Relaxed structures: In0.5625Al0.1875Ga0.25As/AlAs0.5Sb0.5 on InP(001)

Each layer is strained to the substrate's lattice, and an alloy is one quasirandom cell.

A superlattice of the two layers (Al28As38Ga5In15Sb10), relaxed in r2SCAN:
96
Lattice="8.3226 0 0 0 8.3226 0 0 0 35.5123" pbc="T T T"
In 8.309 4.133 0.631
In 8.278 0.029 0.677
In 4.203 0.093 0.745
Ga 4.175 4.058 0.657
As 2.181 4.13 2.089
As 2.061 0.008 2.227
As 6.142 4.035 2.153
As 6.261 0.116 2.34
Al 6.219 2.131 3.73
In 2.128 6.19 3.717
In 6.202 6.185 3.678
In 2.099 2.115 3.761
As 8.204 2.198 5.177
As 8.304 6.131 5.219
As 4.279 2.082 5.263
As 4.189 6.241 5.337
Al 4.213 0.012 6.664
In 8.256 0.01 6.66
Ga 4.21 4.149 6.657
Ga 8.265 4.157 6.656
As 2.077 4.149 7.917
As 2.184 0.007 8.02
As 6.234 4.157 8.119
As 6.121 8.319 8.227
In 2.119 2.118 9.542
Al 6.207 2.11 9.55
In 2.116 6.2 9.54
Ga 6.203 6.201 9.555
As 8.225 2.087 10.93
As 8.218 6.236 10.957
As 4.264 2.199 11.056
As 4.266 6.129 11.077
In 4.205 0.012 12.516
In 8.269 0.016 12.515
In 8.266 4.147 12.534
Ga 4.224 4.151 12.558
As 2.176 4.167 13.937
As 2.077 8.313 14.021
As 6.235 0.101 14.148
As 6.151 4.071 14.107
In 2.114 2.103 15.555
Al 6.215 2.08 15.576
In 2.101 6.215 15.579
In 6.229 6.249 15.589
As 8.223 2.083 17.012
As 4.267 2.07 17.095
As 8.321 6.245 17.156
As 4.17 6.256 17.194
Al 8.226 4.121 18.416
Al 4.18 0.022 18.516
Al 8.304 0.047 18.451
Al 4.27 4.145 18.464
As 2.057 0.048 19.848
As 6.267 0.02 19.873
Sb 2.068 4.13 19.917
As 6.268 4.141 19.904
Al 6.327 6.253 21.222
Al 6.258 2.066 21.295
Al 1.98 6.379 21.305
Al 2.075 1.958 21.409
As 4.203 2.026 22.719
As 8.29 2.042 22.729
As 8.285 6.288 22.721
Sb 4.182 6.276 22.768
Al 8.316 4.163 24.041
Al 8.223 0.009 24.158
Al 4.164 4.021 24.161
Al 4.282 0.122 24.281
Sb 2.052 0.04 25.709
As 6.294 0.054 25.694
Sb 2.037 4.112 25.706
Sb 6.282 4.132 25.711
Al 6.253 6.378 27.123
Al 2.082 6.24 27.248
Al 6.358 1.967 27.25
Al 1.946 2.072 27.376
Sb 4.192 2.044 28.782
As 8.27 2.023 28.812
Sb 4.212 6.289 28.783
Sb 8.284 6.28 28.794
Al 8.2 4.045 30.212
Al 4.305 4.164 30.322
Al 4.162 0.008 30.449
Al 8.315 0.099 30.368
Sb 2.054 4.147 31.71
As 2.059 0.039 31.793
As 6.259 0.033 31.79
As 6.291 4.126 31.766
Al 6.346 6.236 33.1
Al 6.235 2.085 33.206
Al 1.967 6.332 33.196
Al 2.098 2.018 33.272
As 8.31 2.061 34.546
As 4.181 2.139 34.623
Sb 4.19 6.179 34.629
As 8.284 6.263 34.595
